Relaxed structures from a DFT study of Hf on Zr's site next to interstitial O in ZrO2 (P21/c)

They can include metastable forms, forms that only their symmetry keeps from distorting, and reference structures, such as a clean host or a free molecule. Many lattices were held, and may come from another functional. Learned potentials proposed many of the starting structures, and made any amorphous part.

A supercell with the defect (1 Hf, 49 O and 23 Zr atoms, charge +2), relaxed in r2SCAN:
73
Lattice="-6.0151 5.2249 5.2704 -6.0151 -5.2249 5.2704 3.43 0 10.5114" pbc="T T T"
O -3.469 0.899 3.452
Zr -1.764 -0.222 3.741
Zr -4.664 -2.822 4.169
Zr -4.692 2.409 4.15
O -2.951 -1.745 4.442
O -1.046 1.276 5.183
O -5.771 -1.257 5.378
O -0.674 -1.297 5.402
O -5.77 3.979 5.383
O -3.945 -3.497 6.064
O -3.936 1.753 6.077
Zr -2.231 -2.447 6.367
Zr -2.237 2.88 6.364
Zr -5.11 0.234 6.781
Zr -0.246 0.165 6.861
O -3.384 -0.879 7.099
O -6.698 -3.862 7.794
O -6.688 1.362 7.773
O -1.629 1.365 7.799
O -6.21 -1.334 8.002
O -1.089 -1.347 8.018
O -6.186 3.897 8.042
O -4.337 -4.271 8.688
O -4.41 0.836 8.748
O -9.518 0.87 8.713
O 0.749 0.854 8.654
Zr -7.786 -0.197 9.003
Zr -2.705 -0.234 9.031
Zr 2.552 -0.14 9.035
Zr -5.587 -2.778 9.36
Zr -5.547 2.404 9.438
O -8.973 -1.715 9.723
O -3.763 3.409 9.683
O -3.835 -1.76 9.787
O -7.103 1.248 10.427
O -1.972 1.281 10.42
O -6.612 -1.299 10.646
O -1.438 -1.234 10.625
O -4.299 -5.03 10.967
O 0.366 1.763 11.312
O -4.624 -3.681 11.405
O -4.78 1.79 11.404
Zr -2.883 -2.325 11.648
Hf -2.974 2.721 11.563
Zr -11.144 0.222 12.084
Zr -5.953 0.202 12.059
Zr -0.756 0.237 12.053
O -4.229 4.516 12.157
O -4.242 -0.965 12.345
O 0.957 -0.857 12.316
O -9.406 -0.845 12.37
O -2.388 -3.865 13.044
O -7.526 1.333 13.047
O -2.372 1.325 13.019
O -2.024 3.874 13.232
O -7.068 -1.335 13.272
O -1.857 -1.324 13.259
O -5.199 0.841 13.968
Zr -8.645 -0.201 14.277
Zr -3.468 -0.224 14.252
Zr -6.392 -2.806 14.676
Zr -6.357 2.372 14.667
O -4.635 3.498 14.861
O -4.659 -1.747 14.96
O -2.821 1.282 15.648
O -2.841 -3.944 15.678
O -7.936 1.302 15.676
O -7.497 -1.263 15.909
O -5.633 1.764 16.587
Zr -3.924 -2.372 16.877
Zr -3.896 2.828 16.872
Zr -6.819 0.223 17.308
O -5.11 -0.865 17.598

A supercell with the defect (1 Hf, 49 O and 23 Zr atoms, charge +2), relaxed in HSE06:
73
Lattice="-6.0151 5.2249 5.2704 -6.0151 -5.2249 5.2704 3.43 0 10.5114" pbc="T T T"
O -3.458 0.917 3.432
Zr -1.768 -0.225 3.739
Zr -4.66 -2.823 4.17
Zr -4.691 2.407 4.152
O -2.965 -1.725 4.463
O -1.034 1.277 5.179
O -5.786 -1.259 5.383
O -0.686 -1.295 5.409
O -5.784 3.98 5.392
O -3.934 -3.515 6.042
O -3.927 1.735 6.059
Zr -2.236 -2.447 6.365
Zr -2.247 2.884 6.363
Zr -5.109 0.232 6.78
Zr -0.252 0.168 6.863
O -3.398 -0.902 7.121
O -6.688 -3.862 7.787
O -6.677 1.359 7.763
O -1.624 1.362 7.792
O -6.224 -1.336 8.008
O -1.096 -1.341 8.021
O -6.199 3.897 8.049
O 0.749 0.862 8.644
O -4.331 -4.255 8.672
O -4.403 0.844 8.729
O -9.504 0.891 8.691
Zr -7.792 -0.199 9.001
Zr -2.715 -0.241 9.028
Zr 2.547 -0.139 9.04
Zr -5.587 -2.779 9.357
Zr -5.544 2.399 9.435
O -8.99 -1.694 9.744
O -3.765 3.407 9.685
O -3.848 -1.749 9.807
O -7.095 1.25 10.419
O -1.965 1.282 10.415
O -1.455 -1.236 10.634
O -6.627 -1.299 10.65
O -4.286 -5.033 10.988
O 0.374 1.744 11.293
O -4.61 -3.711 11.405
O -4.775 1.777 11.383
Hf -2.974 2.713 11.55
Zr -2.89 -2.322 11.652
Zr -11.14 0.226 12.089
Zr -5.955 0.204 12.061
Zr -0.754 0.239 12.057
O -4.227 4.548 12.136
O 0.942 -0.877 12.336
O -4.25 -0.97 12.361
O -9.417 -0.858 12.388
O -2.375 -3.864 13.043
O -7.519 1.334 13.043
O -2.36 1.324 13.013
O -2.044 3.875 13.241
O -7.08 -1.334 13.277
O -1.872 -1.324 13.265
O -5.193 0.86 13.948
Zr -3.476 -0.224 14.249
Zr -8.653 -0.205 14.277
Zr -6.39 -2.808 14.676
Zr -6.358 2.37 14.673
O -4.649 3.514 14.881
O -4.673 -1.731 14.976
O -2.811 1.283 15.64
O -2.832 -3.944 15.671
O -7.93 1.303 15.675
O -7.504 -1.263 15.913
O -5.623 1.744 16.567
Zr -3.932 -2.371 16.873
Zr -3.901 2.83 16.869
Zr -6.817 0.225 17.311
O -5.125 -0.885 17.618

A supercell with the defect (1 Hf, 49 O and 23 Zr atoms, charge +2), relaxed in PBEsol:
73
Lattice="-6.0151 5.2249 5.2704 -6.0151 -5.2249 5.2704 3.43 0 10.5114" pbc="T T T"
O -3.461 0.907 3.443
Zr -1.762 -0.229 3.741
Zr -4.665 -2.829 4.171
Zr -4.693 2.4 4.152
O -2.958 -1.738 4.452
O -1.042 1.274 5.179
O -5.774 -1.257 5.379
O -0.679 -1.301 5.399
O -5.771 3.98 5.386
O -3.939 -3.504 6.061
O -3.928 1.746 6.069
Zr -2.23 -2.44 6.367
Zr -2.234 2.886 6.365
Zr -5.112 0.242 6.781
Zr -0.241 0.162 6.86
O -3.392 -0.887 7.107
O -6.694 -3.861 7.791
O -6.685 1.362 7.772
O -1.625 1.365 7.797
O -6.214 -1.334 8.002
O -1.091 -1.349 8.017
O -6.19 3.895 8.042
O 0.757 0.858 8.645
O -4.335 -4.27 8.691
O -4.4 0.844 8.737
O -9.51 0.878 8.705
Zr -7.786 -0.205 9.002
Zr -2.704 -0.243 9.027
Zr 2.558 -0.146 9.032
Zr -5.594 -2.782 9.359
Zr -5.552 2.394 9.437
O -8.98 -1.709 9.731
O -3.774 3.419 9.691
O -3.843 -1.755 9.795
O -7.102 1.245 10.426
O -1.968 1.281 10.416
O -6.616 -1.299 10.646
O -1.44 -1.231 10.623
O -4.316 -5.017 10.962
O 0.374 1.757 11.303
O -4.616 -3.679 11.401
O -4.776 1.778 11.391
Zr -2.879 -2.317 11.649
Hf -2.973 2.726 11.56
Zr -11.146 0.227 12.086
Zr -5.955 0.207 12.06
Zr -0.756 0.245 12.052
O -4.232 4.507 12.171
O 0.948 -0.866 12.325
O -4.244 -0.968 12.352
O -9.412 -0.851 12.379
O -2.382 -3.863 13.044
O -7.522 1.333 13.048
O -2.367 1.324 13.02
O -2.023 3.874 13.236
O -7.071 -1.336 13.274
O -1.856 -1.324 13.263
O -5.19 0.849 13.958
Zr -8.641 -0.208 14.279
Zr -3.463 -0.232 14.252
Zr -6.392 -2.815 14.674
Zr -6.355 2.364 14.668
O -4.641 3.506 14.874
O -4.664 -1.742 14.964
O -2.817 1.281 15.648
O -2.837 -3.945 15.677
O -7.936 1.303 15.678
O -7.496 -1.261 15.908
O -5.625 1.757 16.579
Zr -3.922 -2.365 16.874
Zr -3.892 2.837 16.873
Zr -6.819 0.23 17.309
O -5.117 -0.872 17.605

A supercell with the defect (1 Hf, 49 O and 23 Zr atoms, charge +2), relaxed in RPBE:
73
Lattice="-6.0151 5.2249 5.2704 -6.0151 -5.2249 5.2704 3.43 0 10.5114" pbc="T T T"
O -3.488 0.867 3.483
Zr -1.763 -0.225 3.742
Zr -4.693 2.407 4.149
Zr -4.666 -2.828 4.167
O -2.93 -1.781 4.407
O -1.06 1.273 5.186
O -5.755 -1.254 5.37
O -0.669 -1.298 5.396
O -5.753 3.98 5.376
O -3.966 -3.466 6.089
O -3.953 1.783 6.102
Zr -2.231 -2.449 6.366
Zr -2.232 2.879 6.36
Zr -5.11 0.239 6.779
Zr -0.254 0.159 6.866
O -3.362 -0.848 7.066
O -6.71 -3.86 7.8
O -6.697 1.366 7.781
O -1.638 1.371 7.805
O -1.085 -1.359 8.018
O -6.193 -1.338 7.994
O -6.172 3.895 8.037
O -4.338 -4.282 8.697
O -9.536 0.834 8.744
O 0.734 0.83 8.686
O -4.422 0.818 8.77
Zr -7.779 -0.201 9.001
Zr -2.705 -0.237 9.03
Zr 2.554 -0.147 9.038
Zr -5.591 -2.783 9.358
Zr -5.552 2.403 9.438
O -8.948 -1.75 9.688
O -3.759 3.406 9.662
O -3.821 -1.78 9.763
O -7.115 1.242 10.432
O -1.979 1.272 10.422
O -6.595 -1.297 10.641
O -1.422 -1.231 10.619
O -4.314 -5.009 10.976
O 0.343 1.802 11.349
O -4.64 -3.656 11.435
O -4.794 1.806 11.422
Zr -2.872 -2.322 11.645
Hf -2.973 2.726 11.565
Zr -11.147 0.223 12.083
Zr -5.951 0.203 12.056
Zr -0.754 0.24 12.053
O -4.247 4.496 12.184
O -4.227 -0.949 12.321
O -9.385 -0.818 12.336
O 0.98 -0.824 12.285
O -2.398 -3.862 13.048
O -7.531 1.333 13.049
O -2.383 1.326 13.028
O -2.003 3.877 13.226
O -7.054 -1.341 13.265
O -1.839 -1.327 13.254
O -5.212 0.815 13.994
Zr -8.631 -0.202 14.268
Zr -3.462 -0.229 14.252
Zr -6.392 -2.81 14.677
Zr -6.354 2.369 14.668
O -4.617 3.472 14.843
O -4.637 -1.779 14.932
O -2.854 -3.949 15.687
O -7.939 1.299 15.677
O -2.832 1.278 15.655
O -7.482 -1.256 15.9
O -5.649 1.796 16.619
Zr -3.918 -2.369 16.876
Zr -3.891 2.83 16.875
Zr -6.817 0.224 17.309
O -5.082 -0.828 17.564

A supercell with the defect (1 Hf, 97 O and 47 Zr atoms, charge +2), relaxed in r2SCAN:
145
Lattice="-4.2917 -10.4497 -5.2508 4.2917 -10.4497 5.2508 -11.1685 5.2249 5.2802" pbc="T T T"
Zr -3.378 -10.231 -3.708
O -4.951 -9.098 -2.729
O -4.479 -11.795 -2.521
O -4.477 -6.556 -2.509
O -2.621 -14.817 -1.825
O -7.787 -9.578 -1.798
O -2.627 -9.58 -1.795
O -2.646 -4.374 -1.792
Zr -6.05 -10.664 -1.522
Zr -6.062 -5.44 -1.514
Zr -3.83 -13.289 -1.118
Zr -8.969 -8.054 -1.087
Zr -3.826 -8.052 -1.098
O -2.089 -17.419 -0.796
O -7.22 -12.19 -0.807
O -2.097 -12.212 -0.83
O -12.413 -6.969 -0.792
O -7.242 -6.952 -0.795
O -2.066 -6.975 -0.83
O -0.241 -19.628 -0.101
O -5.401 -14.412 -0.112
O -0.226 -14.424 -0.102
O -10.543 -9.172 -0.089
O -5.394 -9.179 -0.105
O -0.173 -9.171 -0.078
O -10.559 -3.956 -0.092
O -5.394 -3.958 -0.098
O -0.236 -3.961 -0.129
O -4.897 -11.719 0.112
O -10.078 -6.491 0.138
O -4.903 -6.49 0.121
O -3.085 -13.956 0.801
O -8.213 -8.679 0.842
O -3.066 -8.701 0.822
O -8.225 -3.496 0.821
O -3.057 -3.463 0.805
O -13.376 -3.471 0.851
Zr -1.34 -18.054 1.12
Zr -1.389 -12.887 1.099
Zr -6.474 -12.84 1.111
Zr -11.641 -7.625 1.126
Zr -6.479 -7.599 1.12
Zr -1.362 -7.581 1.095
Zr -11.641 -2.39 1.11
Zr -6.488 -2.414 1.126
Zr -1.321 -2.391 1.088
Zr -4.269 -15.467 1.541
Zr 0.904 -15.451 1.531
Zr -4.254 -10.231 1.521
Zr -9.408 -5.005 1.541
Zr -4.252 -4.996 1.526
Zr 0.921 -5.019 1.523
Zr -4.251 0.21 1.54
Zr 0.616 -10.284 1.602
Zr -9.366 -10.183 1.559
O -2.526 -16.549 1.826
O -7.651 -11.301 1.825
O -2.504 -11.309 1.816
O -12.816 -6.097 1.846
O -7.673 -6.083 1.845
O -2.511 -6.071 1.8
O -2.506 -0.87 1.792
O -7.676 -0.897 1.854
O -5.838 -14.339 2.527
O -0.669 -14.318 2.525
O -10.977 -9.104 2.544
O -5.823 -9.094 2.527
O -0.757 -9.083 2.54
O -10.985 -3.872 2.542
O -5.817 -3.886 2.527
O -0.657 -3.88 2.495
O -5.832 1.337 2.533
O -5.333 -11.799 2.741
O -0.189 -6.575 2.74
O -10.491 -1.349 2.747
O -5.352 -17.024 2.756
O -10.454 -11.771 2.766
O -0.222 -11.785 2.764
O -10.487 -6.562 2.79
O -5.337 -6.548 2.754
O -5.346 -1.348 2.761
O -3.495 -14.791 3.44
O 1.616 -9.597 3.395
O -8.627 -4.276 3.435
O -3.481 -4.348 3.44
O -8.676 -14.833 3.478
O -8.651 -9.584 3.498
O -3.527 -9.589 3.465
O -8.65 0.869 3.46
Zr -6.903 -10.671 3.728
Zr -6.919 -5.427 3.747
Zr -1.755 -5.441 3.731
Zr -12.081 -0.207 3.744
Zr -6.926 -15.901 3.753
Zr -12.069 -10.681 3.763
Zr -1.83 -10.676 3.789
Zr -12.081 -5.456 3.757
Zr -6.915 -0.212 3.751
Zr -4.666 -8.032 4.147
Zr -9.856 -2.774 4.104
Zr -4.646 -2.832 4.147
Zr -9.81 -13.271 4.191
Zr -4.696 -13.295 4.161
Zr 0.475 -13.287 4.166
Zr -9.837 -8.052 4.187
Zr 0.469 -8.05 4.18
Zr -9.841 2.392 4.164
O 2.226 -12.174 4.333
O -8.081 -12.207 4.438
O -8.059 -7.029 4.436
O -2.94 -6.966 4.436
O -2.971 -12.195 4.467
O -8.11 -1.74 4.528
O -6.262 -9.16 5.162
O -1.108 -9.189 5.162
O -6.219 -3.917 5.154
O -10.924 -11.724 5.394
O -5.773 -11.702 5.373
O -0.632 -11.728 5.383
O -10.991 -6.515 5.419
O -5.777 -6.482 5.388
O -0.622 -6.503 5.378
O -10.896 -1.29 5.388
O -5.724 -1.228 5.385
O -10.925 3.971 5.387
O -8.592 -5.024 5.717
O -3.931 -8.709 6.074
O 1.231 -8.721 6.068
O -3.924 -3.474 6.097
O -9.072 1.716 6.081
O -9.088 -8.622 6.165
O -8.914 -3.671 6.156
Hf -7.266 -7.727 6.308
Zr -2.194 -7.626 6.371
Zr -7.176 -2.315 6.395
Zr -5.079 -10.241 6.789
Zr -5.093 -5.003 6.794
O -8.518 -5.925 6.904
O -8.515 -11.29 7.062
O -3.394 -6.111 7.083
O -8.549 -0.983 7.111
O -6.67 -9.126 7.764
O -6.68 -3.861 7.796
O -6.33 -6.587 7.981
Zr -7.753 -5.369 9.059
